Relaxed structures from a DFT study of Cu substituting for Si at the Σ5 (310)[001] symmetric tilt grain boundary in fluorite CoSi2

They can include metastable forms and reference structures, such as a clean host or a free molecule. Learned potentials proposed many of the starting structures, and made any amorphous part.

A periodic cell (58 Co, 1 Cu and 115 Si atoms), relaxed in r2SCAN with the first 30 atoms held:
174
Lattice="10.6311 0 0 0 8.4046 0 0 0 24.8159" pbc="T T T"
Co 2.725 0.786 0.029
Si 3.656 7.072 0.006
Co 8.019 0.847 0.064
Si 0.061 6.964 0.959
Si 1.296 2.67 1.147
Si 9.299 2.707 1.142
Si 6.72 2.503 1.173
Si 3.938 2.69 1.153
Co 5.468 6.508 1.215
Co 7.831 4.404 1.833
Si 4.041 0.046 1.969
Si 6.635 0.032 1.978
Si 9.235 0.237 1.963
Si 1.421 0.259 1.953
Co 2.629 4.325 1.968
Co 8.079 4.057 22.852
Si 1.355 8.123 22.975
Si 9.35 8.109 22.986
Si 1.401 2.174 23.518
Si 9.254 2.189 23.509
Co 5.449 6.568 23.541
Si 6.733 2.352 23.583
Si 3.936 2.537 23.591
Co 0.077 6.292 23.7
Co 10.608 3.738 24.37
Si 6.377 4.64 24.621
Co 4.04 4.792 24.641
Si 8.87 5.306 24.746
Si 1.798 5.151 24.792
Si 7.248 7.15 24.793
Co 5.314 1.778 2.719
Co 10.604 1.856 2.804
Si 1.358 5.997 2.814
Si 9.254 6.004 2.774
Si 3.973 5.972 2.874
Si 6.676 6.009 3.004
Si 9.232 3.536 3.614
Co 2.653 7.722 3.633
Si 1.337 3.514 3.659
Si 3.983 3.477 3.666
Si 6.609 3.488 3.651
Co 7.998 7.732 3.668
Co 10.595 5.2 4.436
Si 1.313 0.995 4.492
Si 3.995 0.988 4.49
Si 6.618 0.983 4.504
Si 9.299 1.015 4.506
Co 5.299 5.153 4.559
Co 2.663 2.656 5.337
Co 7.938 2.675 5.319
Si 1.315 6.872 5.319
Si 3.975 6.87 5.342
Si 9.297 6.881 5.341
Si 6.625 6.887 5.363
Si 1.325 4.37 6.125
Si 9.275 4.368 6.143
Co 5.298 0.158 6.199
Co 10.615 0.155 6.169
Si 3.971 4.327 6.214
Si 6.633 4.343 6.224
Si 1.315 1.835 7.006
Si 9.272 1.845 7.017
Co 2.648 6.032 7.021
Co 7.956 6.056 7.014
Si 3.963 1.827 7.059
Si 6.633 1.838 7.058
Co 0.004 3.547 7.802
Si 1.323 7.718 7.811
Si 9.251 7.758 7.832
Co 5.309 3.524 7.936
Si 3.98 7.705 7.886
Si 6.609 7.713 7.902
Si 9.345 5.269 8.641
Co 2.59 0.953 8.738
Si 1.289 5.244 8.674
Si 3.924 5.177 8.717
Si 6.692 5.189 8.7
Co 7.947 0.991 8.777
Si 9.312 2.682 9.45
Si 1.286 2.683 9.497
Si 3.877 2.699 9.489
Co 10.61 7.064 9.531
Co 5.295 6.809 9.633
Si 6.671 2.78 9.668
Co 8.174 4.403 10.345
Si 3.93 0.121 10.388
Si 6.578 0.124 10.389
Co 2.536 4.344 10.44
Si 1.277 0.296 10.567
Si 9.265 0.301 10.575
Co 5.167 1.879 11.135
Si 1.343 6.211 11.069
Si 9.223 6.252 11.106
Si 6.684 5.898 11.178
Si 3.879 6.067 11.173
Co 10.568 2.114 11.294
Co 0.015 4.664 11.957
Co 6.602 3.66 12.165
Si 4.249 3.833 12.223
Si 8.832 3.245 12.33
Co 2.577 7.578 12.343
Si 6.956 1.37 12.447
Si 1.762 3.105 12.362
Co 7.877 7.643 12.434
Si 3.451 1.261 12.513
Si 10.612 1.398 13.361
Si 1.335 5.702 13.53
Si 9.33 5.723 13.55
Co 5.211 2.143 13.612
Si 6.699 5.681 13.562
Si 3.889 6.005 13.619
Co 2.813 4.026 14.248
Co 8.016 4.029 14.345
Si 9.19 8.141 14.356
Si 1.481 8.157 14.373
Si 6.513 8.348 14.391
Cu 4.032 8.366 14.355
Si 1.374 2.416 15.176
Si 9.289 2.374 15.216
Co 0.025 6.545 15.193
Co 5.384 6.513 15.19
Si 6.689 2.406 15.318
Si 3.929 2.332 15.404
Co 7.973 0.661 16.047
Si 1.399 4.869 16.015
Si 4.025 4.882 16.077
Si 6.678 4.883 16.085
Si 9.293 4.882 16.051
Co 2.542 0.719 16.173
Co 0.027 3.207 16.844
Si 4.005 7.443 16.844
Si 1.314 7.367 16.914
Si 6.644 7.391 16.914
Si 9.32 7.395 16.896
Co 5.337 3.215 16.969
Si 9.305 1.526 17.728
Co 2.691 5.729 17.723
Si 3.996 1.521 17.788
Si 6.658 1.511 17.76
Si 1.298 1.55 17.802
Co 7.99 5.73 17.759
Si 9.31 4.022 18.544
Si 1.351 4.047 18.552
Si 3.994 4.058 18.622
Si 6.657 4.071 18.617
Co 0.006 8.25 18.581
Co 5.323 8.241 18.604
Co 2.659 2.363 19.445
Co 7.978 2.367 19.431
Si 1.354 6.567 19.423
Si 9.31 6.573 19.43
Si 3.989 6.57 19.455
Si 6.668 6.577 19.462
Si 9.308 0.689 20.23
Co 10.624 4.862 20.216
Si 1.354 0.657 20.263
Si 4.015 0.705 20.302
Si 6.637 0.703 20.284
Co 5.317 4.885 20.328
Si 1.281 3.154 21.073
Si 3.928 3.241 21.116
Si 6.699 3.237 21.117
Si 9.331 3.167 21.087
Co 2.678 7.43 21.173
Co 8.029 7.46 21.16
Si 1.322 5.742 21.85
Si 6.731 5.705 21.897
Si 9.335 5.721 21.913
Co 10.63 1.365 21.963
Co 5.318 1.622 22.036
Si 3.965 5.656 22.054
Co 2.458 4.04 22.779
Si 4.03 8.313 22.782
Si 6.66 8.316 22.753

A periodic cell (58 Co, 1 Cu and 115 Si atoms), relaxed in r2SCAN with the first 30 atoms held:
174
Lattice="10.6311 0 0 0 8.4046 0 0 0 24.8159" pbc="T T T"
Co 2.725 0.786 0.029
Si 3.656 7.072 0.006
Co 8.019 0.847 0.064
Si 0.061 6.964 0.959
Si 1.296 2.67 1.147
Si 9.299 2.707 1.142
Si 6.72 2.503 1.173
Si 3.938 2.69 1.153
Co 5.468 6.508 1.215
Co 7.831 4.404 1.833
Si 4.041 0.046 1.969
Si 6.635 0.032 1.978
Si 9.235 0.237 1.963
Si 1.421 0.259 1.953
Co 2.629 4.325 1.968
Co 8.079 4.057 22.852
Si 1.355 8.123 22.975
Si 9.35 8.109 22.986
Si 1.401 2.174 23.518
Si 9.254 2.189 23.509
Co 5.449 6.568 23.541
Si 6.733 2.352 23.583
Si 3.936 2.537 23.591
Co 0.077 6.292 23.7
Co 10.608 3.738 24.37
Si 6.377 4.64 24.621
Co 4.04 4.792 24.641
Si 8.87 5.306 24.746
Si 1.798 5.151 24.792
Si 7.248 7.15 24.793
Co 5.314 1.777 2.72
Co 10.605 1.855 2.803
Si 1.356 5.995 2.817
Si 9.257 6.002 2.775
Si 3.97 5.974 2.872
Si 6.677 6.008 3.001
Si 9.236 3.535 3.613
Co 2.651 7.721 3.635
Si 1.335 3.515 3.66
Si 3.981 3.475 3.664
Si 6.61 3.487 3.652
Co 8.001 7.729 3.668
Co 10.595 5.198 4.441
Si 1.311 0.992 4.494
Si 3.993 0.987 4.49
Si 6.623 0.981 4.5
Si 9.304 1.009 4.507
Co 5.296 5.154 4.553
Co 2.656 2.657 5.334
Co 7.948 2.67 5.315
Si 1.313 6.869 5.328
Si 3.968 6.864 5.344
Si 9.296 6.876 5.346
Si 6.625 6.883 5.356
Si 1.319 4.369 6.142
Co 5.3 0.15 6.19
Co 10.617 0.149 6.174
Si 3.962 4.332 6.206
Si 6.642 4.338 6.204
Si 9.279 4.364 6.152
Si 1.314 1.829 7.009
Si 3.968 1.822 7.04
Si 6.638 1.829 7.048
Si 9.277 1.84 7.022
Co 2.637 6.032 7.033
Co 7.947 6.049 7.012
Co 0.006 3.538 7.813
Si 9.249 7.749 7.834
Co 5.323 3.522 7.893
Si 1.302 7.708 7.85
Si 3.98 7.699 7.872
Si 6.607 7.706 7.895
Si 9.312 5.226 8.65
Co 2.607 0.955 8.724
Si 3.944 5.17 8.7
Si 6.676 5.183 8.7
Co 7.947 0.988 8.769
Si 1.304 5.236 8.759
Si 3.924 2.682 9.447
Si 1.289 2.673 9.505
Si 9.309 2.686 9.469
Co 10.529 6.992 9.503
Si 6.645 2.754 9.641
Co 5.284 6.816 9.631
Si 3.938 0.118 10.367
Si 6.576 0.121 10.376
Co 2.642 4.265 10.417
Co 8.117 4.375 10.364
Si 1.259 0.246 10.492
Si 9.254 0.279 10.567
Co 5.163 1.873 11.143
Cu 1.438 6.316 11.105
Si 9.169 6.261 11.11
Si 6.648 5.887 11.187
Si 3.839 6.081 11.165
Co 10.566 2.079 11.284
Co 10.527 4.651 11.874
Co 6.583 3.628 12.247
Si 4.257 3.795 12.224
Si 1.7 3.201 12.308
Si 3.377 1.303 12.424
Si 6.954 1.357 12.423
Si 8.834 3.252 12.368
Co 7.854 7.646 12.441
Co 2.732 7.599 12.606
Si 10.581 1.42 13.364
Si 1.321 5.664 13.457
Si 9.336 5.713 13.533
Co 5.157 1.936 13.639
Si 6.688 5.719 13.567
Si 3.91 5.891 13.613
Co 2.808 3.953 14.231
Si 9.202 8.134 14.35
Co 7.988 4.07 14.376
Si 1.417 8.154 14.396
Si 4.02 8.377 14.417
Si 6.585 8.355 14.382
Si 1.37 2.381 15.196
Si 9.27 2.401 15.214
Co 0.027 6.531 15.182
Co 5.327 6.615 15.156
Si 6.66 2.426 15.296
Si 3.951 2.383 15.435
Co 7.976 0.676 16.041
Si 1.399 4.861 15.986
Co 2.637 0.673 16.109
Si 4.016 4.908 16.06
Si 6.652 4.925 16.088
Si 9.289 4.886 16.058
Co 0.029 3.207 16.841
Si 1.321 7.383 16.9
Si 4.011 7.416 16.921
Si 6.641 7.416 16.914
Si 9.324 7.404 16.884
Co 5.331 3.251 16.977
Si 9.311 1.533 17.726
Co 2.678 5.725 17.718
Si 1.325 1.532 17.76
Si 4.002 1.527 17.794
Si 6.656 1.533 17.753
Co 7.979 5.752 17.752
Si 1.343 4.042 18.549
Si 9.309 4.036 18.536
Si 3.987 4.066 18.633
Si 6.662 4.084 18.624
Co 0.009 8.252 18.57
Co 5.329 8.251 18.613
Co 2.657 2.363 19.438
Co 7.983 2.376 19.429
Si 1.352 6.569 19.421
Si 9.312 6.579 19.424
Si 3.986 6.573 19.461
Si 6.668 6.584 19.47
Si 1.353 0.66 20.25
Si 9.31 0.693 20.223
Co 10.621 4.867 20.216
Si 4.012 0.709 20.306
Si 6.644 0.713 20.286
Co 5.315 4.891 20.333
Si 1.279 3.155 21.069
Si 3.926 3.242 21.114
Si 6.699 3.241 21.117
Si 9.332 3.17 21.087
Co 2.673 7.435 21.172
Co 8.032 7.465 21.161
Si 1.32 5.742 21.849
Si 6.734 5.708 21.9
Si 9.335 5.722 21.913
Co -0.001 1.365 21.96
Co 5.317 1.625 22.036
Si 3.961 5.658 22.058
Co 2.456 4.04 22.778
Si 4.029 8.314 22.783
Si 6.66 8.317 22.753

A periodic cell (58 Co, 1 Cu and 115 Si atoms), relaxed in r2SCAN with the first 30 atoms held:
174
Lattice="10.6311 0 0 0 8.4046 0 0 0 24.8159" pbc="T T T"
Co 2.725 0.786 0.029
Si 3.656 7.072 0.006
Co 8.019 0.847 0.064
Si 0.061 6.964 0.959
Si 1.296 2.67 1.147
Si 9.299 2.707 1.142
Si 6.72 2.503 1.173
Si 3.938 2.69 1.153
Co 5.468 6.508 1.215
Co 7.831 4.404 1.833
Si 4.041 0.046 1.969
Si 6.635 0.032 1.978
Si 9.235 0.237 1.963
Si 1.421 0.259 1.953
Co 2.629 4.325 1.968
Co 8.079 4.057 22.852
Si 1.355 8.123 22.975
Si 9.35 8.109 22.986
Si 1.401 2.174 23.518
Si 9.254 2.189 23.509
Co 5.449 6.568 23.541
Si 6.733 2.352 23.583
Si 3.936 2.537 23.591
Co 0.077 6.292 23.7
Co 10.608 3.738 24.37
Si 6.377 4.64 24.621
Co 4.04 4.792 24.641
Si 8.87 5.306 24.746
Si 1.798 5.151 24.792
Si 7.248 7.15 24.793
Co 5.314 1.775 2.718
Co 10.605 1.854 2.804
Si 1.357 5.995 2.811
Si 9.257 6.001 2.771
Si 3.972 5.968 2.873
Si 6.679 6.007 3.002
Si 6.609 3.483 3.648
Si 9.232 3.533 3.611
Co 2.656 7.716 3.632
Si 1.34 3.509 3.658
Si 3.985 3.471 3.664
Co 7.999 7.726 3.67
Co 10.595 5.195 4.433
Si 1.315 0.986 4.489
Si 3.998 0.979 4.49
Si 6.619 0.974 4.502
Si 9.302 1.006 4.502
Co 5.303 5.146 4.556
Co 2.666 2.646 5.336
Co 7.938 2.667 5.313
Si 1.32 6.862 5.319
Si 3.977 6.859 5.34
Si 9.294 6.869 5.347
Si 6.633 6.871 5.368
Si 1.33 4.364 6.117
Si 9.274 4.361 6.133
Co 5.302 0.142 6.197
Co 10.619 0.139 6.164
Si 3.973 4.316 6.21
Si 6.636 4.332 6.224
Si 1.322 1.817 7.001
Si 9.271 1.823 7
Co 2.651 6.018 7.024
Co 7.962 6.037 7.031
Si 3.966 1.81 7.058
Si 6.633 1.824 7.051
Co 0.004 3.539 7.775
Si 1.319 7.702 7.816
Si 9.269 7.737 7.845
Co 5.308 3.51 7.925
Si 3.989 7.68 7.876
Si 6.608 7.684 7.9
Co 2.601 0.927 8.743
Si 3.919 5.149 8.725
Si 6.705 5.15 8.717
Si 1.29 5.226 8.677
Si 9.344 5.241 8.662
Co 7.942 0.963 8.762
Si 1.304 2.675 9.444
Si 9.293 2.662 9.383
Si 3.897 2.687 9.496
Co 10.627 7.029 9.546
Co 5.303 6.767 9.643
Si 6.651 2.74 9.656
Si 3.96 0.08 10.345
Si 6.602 0.081 10.381
Co 8.189 4.334 10.395
Co 2.521 4.315 10.466
Si 1.252 0.303 10.577
Si 9.294 0.289 10.565
Co 5.17 1.827 11.145
Si 1.341 6.189 11.113
Si 9.251 6.208 11.118
Co 10.549 2.171 11.165
Si 6.702 5.857 11.185
Si 3.869 6.039 11.181
Co 0.014 4.625 12.017
Co 6.582 3.61 12.245
Si 4.223 3.749 12.231
Si 3.364 1.237 12.389
Si 6.971 1.332 12.417
Si 1.723 3.042 12.431
Si 8.834 3.19 12.429
Co 7.951 7.636 12.447
Co 2.562 7.554 12.489
Cu 10.553 1.562 13.456
Co 5.153 1.882 13.627
Si 1.326 5.71 13.566
Si 6.695 5.726 13.562
Si 9.319 5.759 13.566
Si 3.895 5.912 13.583
Co 2.81 4.019 14.273
Co 7.988 4.088 14.39
Si 1.361 8.245 14.385
Si 9.235 8.217 14.373
Si 3.987 8.368 14.391
Si 6.591 8.357 14.377
Co 5.316 6.631 15.121
Si 1.411 2.395 15.202
Co 0.016 6.595 15.21
Si 6.631 2.449 15.293
Si 9.22 2.399 15.254
Si 3.97 2.412 15.429
Si 1.393 4.902 16.023
Co 2.653 0.683 16.093
Co 7.947 0.691 16.052
Si 4.021 4.933 16.071
Si 6.64 4.941 16.084
Si 9.287 4.923 16.066
Co 0.029 3.221 16.802
Si 1.333 7.415 16.91
Si 4.014 7.433 16.914
Si 6.623 7.428 16.904
Si 9.301 7.433 16.898
Co 5.326 3.273 16.993
Si 1.327 1.544 17.743
Si 9.307 1.548 17.723
Co 2.684 5.751 17.733
Si 3.996 1.54 17.787
Si 6.645 1.55 17.758
Co 7.964 5.768 17.753
Si 1.337 4.056 18.538
Si 9.309 4.051 18.523
Si 3.981 4.085 18.644
Si 6.659 4.1 18.634
Co 0.006 8.27 18.578
Co 5.325 8.263 18.614
Co 2.648 2.374 19.432
Co 7.985 2.39 19.427
Si 1.346 6.583 19.426
Si 9.308 6.591 19.422
Si 3.989 6.585 19.472
Si 6.661 6.595 19.475
Si 9.305 0.703 20.229
Co 10.618 4.873 20.206
Si 1.353 0.67 20.252
Si 4.006 0.72 20.304
Si 6.645 0.723 20.285
Co 5.313 4.902 20.348
Si 1.276 3.163 21.069
Si 3.922 3.246 21.113
Si 6.697 3.246 21.119
Si 9.333 3.178 21.086
Co 2.671 7.442 21.176
Co 8.032 7.471 21.161
Si 1.316 5.743 21.846
Si 6.744 5.715 21.903
Si 9.336 5.726 21.912
Co -0.001 1.371 21.962
Co 5.316 1.629 22.035
Si 3.949 5.663 22.066
Co 2.453 4.041 22.779
Si 4.028 8.32 22.785
Si 6.658 8.32 22.753

A slab (58 Co, 1 Cu and 115 Si atoms, net moment 0.2 μB), relaxed in r2SCAN with the first 30 atoms held:
174
Lattice="10.6311 0 0 0 8.4046 0 0 0 37.41" pbc="T T F"
Co 8.067 4.074 16.045
Si 1.344 8.139 16.164
Si 9.346 8.125 16.172
Si 1.404 2.187 16.713
Si 9.239 2.201 16.705
Co 5.44 6.574 16.734
Si 6.723 2.365 16.77
Si 3.931 2.54 16.78
Co 0.066 6.302 16.896
Co 10.599 3.744 17.556
Si 6.369 4.648 17.812
Co 4.032 4.795 17.834
Si 8.862 5.316 17.937
Co 2.718 0.79 18.036
Si 1.79 5.16 17.973
Si 3.649 7.077 18.015
Si 7.239 7.159 17.986
Co 8.003 0.861 18.071
Si 0.05 6.97 18.975
Si 9.291 2.719 19.149
Si 6.713 2.516 19.182
Si 1.285 2.681 19.154
Si 3.923 2.696 19.159
Co 5.461 6.512 19.225
Co 7.825 4.416 19.842
Si 6.624 0.042 19.986
Si 4.031 0.055 19.976
Si 9.226 0.244 19.969
Si 1.411 0.268 19.961
Co 2.617 4.339 19.97
Si 10.623 1.451 6.503
Co 5.287 1.533 6.808
Si 9.37 5.75 6.824
Si 1.226 5.724 6.862
Si 3.934 5.683 6.882
Co 2.613 4.084 7.546
Co 7.977 4.099 7.561
Si 1.392 8.198 7.587
Si 9.219 8.179 7.566
Si 3.965 8.306 7.596
Si 6.634 8.349 7.654
Co 5.323 6.604 8.299
Si 1.301 2.383 8.418
Si 3.968 2.435 8.399
Si 6.642 2.421 8.401
Si 9.284 2.43 8.398
Co -0.001 6.637 8.54
Si 3.979 4.898 9.248
Si 6.645 4.932 9.205
Si 9.268 4.924 9.246
Co 2.662 0.712 9.265
Co 7.988 0.727 9.275
Si 1.341 4.91 9.271
Co 5.308 3.253 10.104
Co 10.616 3.251 10.077
Si 4.024 7.426 10.056
Si 6.633 7.428 10.065
Si 1.349 7.46 10.143
Si 9.289 7.467 10.153
Si 1.318 1.562 10.93
Si 3.994 1.557 10.922
Si 6.642 1.575 10.928
Si 9.314 1.562 10.945
Co 2.695 5.77 10.935
Co 7.941 5.765 10.936
Si 1.345 4.071 11.759
Si 3.99 4.078 11.795
Si 6.628 4.087 11.775
Si 9.277 4.071 11.752
Co 0.015 8.284 11.82
Co 5.321 8.269 11.762
Co 2.665 2.381 12.606
Co 7.961 2.402 12.62
Si 1.354 6.593 12.634
Si 9.294 6.6 12.62
Si 3.992 6.599 12.668
Si 6.652 6.604 12.656
Si 9.287 0.722 13.433
Co 10.615 4.896 13.412
Si 1.37 0.692 13.461
Si 4.014 0.725 13.472
Si 6.625 0.729 13.463
Co 5.31 4.905 13.507
Si 1.278 3.176 14.248
Si 9.322 3.198 14.279
Si 3.928 3.255 14.291
Si 6.683 3.259 14.304
Co 8.012 7.484 14.347
Co 2.679 7.458 14.373
Si 6.72 5.722 15.085
Si 9.321 5.747 15.105
Si 1.323 5.762 15.053
Co 10.624 1.396 15.156
Co 5.31 1.635 15.222
Si 3.959 5.67 15.24
Si 6.65 8.33 15.946
Co 2.46 4.047 15.96
Si 4.025 8.332 15.982
Co 5.303 1.789 20.725
Co 10.597 1.864 20.808
Si 1.344 6.004 20.829
Si 9.249 6.012 20.794
Si 3.964 5.979 20.883
Si 6.67 6.017 21.015
Si 9.23 3.544 21.62
Co 2.644 7.73 21.64
Si 1.321 3.528 21.665
Si 3.974 3.487 21.673
Si 6.603 3.496 21.66
Co 7.992 7.736 21.68
Si 1.301 1 22.502
Si 3.98 1.001 22.501
Si 6.616 0.992 22.505
Si 9.296 1.02 22.511
Co 10.584 5.203 22.462
Co 5.296 5.161 22.572
Co 2.64 2.672 23.341
Co 7.945 2.683 23.317
Si 1.299 6.882 23.326
Si 3.967 6.879 23.34
Si 6.634 6.883 23.382
Si 9.281 6.879 23.371
Co 5.299 0.158 24.189
Co 10.601 0.159 24.176
Si 3.967 4.322 24.22
Si 6.639 4.341 24.231
Si 1.289 4.362 24.169
Si 9.278 4.361 24.176
Si 1.284 1.848 25.005
Si 3.967 1.83 25.035
Si 6.638 1.83 25.034
Si 9.264 1.845 25.03
Co 2.631 6.039 25.006
Co 7.957 6.038 25.059
Si 1.309 7.722 25.832
Co 5.331 3.494 25.925
Co 10.593 3.529 25.882
Si 3.96 7.724 25.861
Si 6.622 7.727 25.888
Si 9.256 7.762 25.869
Si 3.977 5.206 26.646
Co 2.59 0.989 26.695
Si 1.279 5.244 26.689
Si 6.682 5.159 26.745
Si 9.284 5.212 26.729
Co 7.938 1.027 26.758
Si 3.955 2.634 27.518
Si 1.278 2.672 27.548
Co 10.613 6.976 27.522
Si 9.308 2.676 27.576
Co 5.294 6.846 27.559
Si 6.577 2.686 27.712
Co 2.659 4.368 28.267
Si 3.885 0.11 28.374
Si 6.601 0.136 28.383
Si 1.263 0.233 28.475
Si 9.244 0.233 28.516
Co 8.06 4.361 28.488
Si 9.302 6.198 29.106
Si 6.51 5.933 29.187
Si 1.222 5.96 29.243
Si 3.908 6.005 29.169
Co 5.138 1.708 29.312
Co 10.61 1.963 29.369
Si 4.041 3.564 29.927
Si 1.508 3.526 30.016
Co 2.601 7.599 29.974
Co 7.809 7.593 30.091
Cu 2.704 1.561 30.229
Si 8.661 2.865 30.173
Co 6.422 3.56 30.205
Co 10.171 4.513 30.308
Si 6.882 1.202 30.653
Si 7.974 5.247 30.949

A slab (58 Co and 116 Si atoms, net moment 1.1 μB), relaxed in r2SCAN with the first 30 atoms held:
174
Lattice="10.6311 0 0 0 8.4046 0 0 0 37.41" pbc="T T F"
Co 8.067 4.074 16.045
Si 1.344 8.139 16.164
Si 9.346 8.125 16.172
Si 1.404 2.187 16.713
Si 9.239 2.201 16.705
Co 5.44 6.574 16.734
Si 6.723 2.365 16.77
Si 3.931 2.54 16.78
Co 0.066 6.302 16.896
Co 10.599 3.744 17.556
Si 6.369 4.648 17.812
Co 4.032 4.795 17.834
Si 8.862 5.316 17.937
Co 2.718 0.79 18.036
Si 1.79 5.16 17.973
Si 3.649 7.077 18.015
Si 7.239 7.159 17.986
Co 8.003 0.861 18.071
Si 0.05 6.97 18.975
Si 9.291 2.719 19.149
Si 6.713 2.516 19.182
Si 1.285 2.681 19.154
Si 3.923 2.696 19.159
Co 5.461 6.512 19.225
Co 7.825 4.416 19.842
Si 6.624 0.042 19.986
Si 4.031 0.055 19.976
Si 9.226 0.244 19.969
Si 1.411 0.268 19.961
Co 2.617 4.339 19.97
Si 10.623 1.451 6.503
Co 5.287 1.533 6.809
Si 9.371 5.75 6.824
Si 1.227 5.724 6.862
Si 3.937 5.679 6.882
Co 2.613 4.083 7.545
Co 7.977 4.1 7.561
Si 1.393 8.197 7.587
Si 9.22 8.179 7.566
Si 3.965 8.306 7.596
Si 6.633 8.349 7.654
Co 5.323 6.604 8.299
Si 1.301 2.383 8.418
Si 3.968 2.435 8.399
Si 6.642 2.421 8.401
Si 9.284 2.43 8.398
Co -0.001 6.636 8.54
Si 3.979 4.898 9.248
Si 6.645 4.932 9.205
Si 9.268 4.924 9.246
Co 2.662 0.712 9.265
Co 7.988 0.727 9.275
Si 1.341 4.91 9.271
Co 5.308 3.253 10.104
Co 10.616 3.251 10.077
Si 4.024 7.426 10.056
Si 6.633 7.428 10.064
Si 1.349 7.46 10.143
Si 9.289 7.467 10.153
Si 1.318 1.562 10.93
Si 3.994 1.557 10.922
Si 6.642 1.575 10.928
Si 9.314 1.562 10.945
Co 2.695 5.77 10.935
Co 7.941 5.765 10.936
Si 1.345 4.071 11.759
Si 3.99 4.077 11.795
Si 6.628 4.087 11.775
Si 9.277 4.07 11.752
Co 0.015 8.284 11.82
Co 5.321 8.269 11.762
Co 2.665 2.381 12.606
Co 7.961 2.401 12.62
Si 1.354 6.593 12.634
Si 9.294 6.599 12.62
Si 3.992 6.599 12.668
Si 6.652 6.604 12.656
Si 9.287 0.722 13.433
Co 10.615 4.896 13.412
Si 1.37 0.692 13.461
Si 4.014 0.725 13.472
Si 6.625 0.729 13.463
Co 5.31 4.905 13.507
Si 1.278 3.176 14.248
Si 9.322 3.198 14.279
Si 3.928 3.255 14.292
Si 6.683 3.259 14.304
Co 8.012 7.484 14.347
Co 2.679 7.458 14.372
Si 6.72 5.722 15.085
Si 9.321 5.746 15.105
Si 1.323 5.762 15.053
Co 10.624 1.396 15.156
Co 5.31 1.634 15.222
Si 3.959 5.67 15.24
Si 6.65 8.329 15.946
Co 2.46 4.046 15.96
Si 4.025 8.332 15.982
Co 5.304 1.789 20.725
Co 10.596 1.864 20.808
Si 1.344 6.004 20.832
Si 9.249 6.012 20.794
Si 3.965 5.978 20.884
Si 6.669 6.016 21.016
Si 9.23 3.545 21.621
Co 2.644 7.73 21.641
Si 1.319 3.529 21.665
Si 3.976 3.487 21.67
Si 6.604 3.496 21.66
Co 7.992 7.736 21.68
Si 1.3 1 22.503
Si 3.981 1 22.499
Si 6.616 0.992 22.505
Si 9.293 1.021 22.511
Co 10.582 5.204 22.462
Co 5.296 5.158 22.576
Co 2.643 2.672 23.334
Co 7.944 2.685 23.32
Si 1.298 6.883 23.328
Si 3.964 6.875 23.339
Si 6.632 6.883 23.38
Si 9.28 6.88 23.373
Co 5.297 0.154 24.188
Co 10.595 0.161 24.179
Si 3.969 4.32 24.227
Si 6.634 4.339 24.242
Si 1.294 4.363 24.166
Si 9.279 4.361 24.18
Si 3.969 1.836 25.029
Si 6.632 1.832 25.027
Si 9.26 1.847 25.038
Si 1.287 1.851 24.997
Co 2.633 6.035 25.009
Co 7.951 6.04 25.056
Si 1.314 7.726 25.831
Co 5.33 3.492 25.943
Co 10.609 3.529 25.882
Si 3.954 7.723 25.854
Si 6.606 7.715 25.897
Si 9.243 7.768 25.868
Co 2.597 1.001 26.684
Si 1.294 5.237 26.706
Si 3.961 5.199 26.659
Si 9.289 5.217 26.716
Co 7.91 1.026 26.762
Si 6.672 5.176 26.753
Si 3.951 2.636 27.524
Si 9.303 2.676 27.548
Co 10.611 6.979 27.504
Si 1.295 2.68 27.56
Co 5.259 6.848 27.582
Si 6.584 2.703 27.742
Si 3.857 0.113 28.346
Co 2.678 4.383 28.327
Si 6.581 0.121 28.385
Si 1.242 0.239 28.419
Si 9.214 0.21 28.512
Co 8.084 4.37 28.463
Si 9.331 6.176 29.104
Si 6.428 5.838 29.235
Si 1.223 5.974 29.237
Si 3.83 6.119 29.203
Co 10.563 1.953 29.319
Co 5.091 1.679 29.37
Si 4.143 3.628 29.866
Si 1.593 3.356 30.03
Co 2.527 7.722 30.034
Co 6.469 3.523 30.148
Co 7.777 7.527 30.075
Si 8.67 2.875 30.169
Co 10.265 4.466 30.299
Si 6.907 1.167 30.629
Si 3.147 1.389 30.585
Si 8.02 5.215 30.92
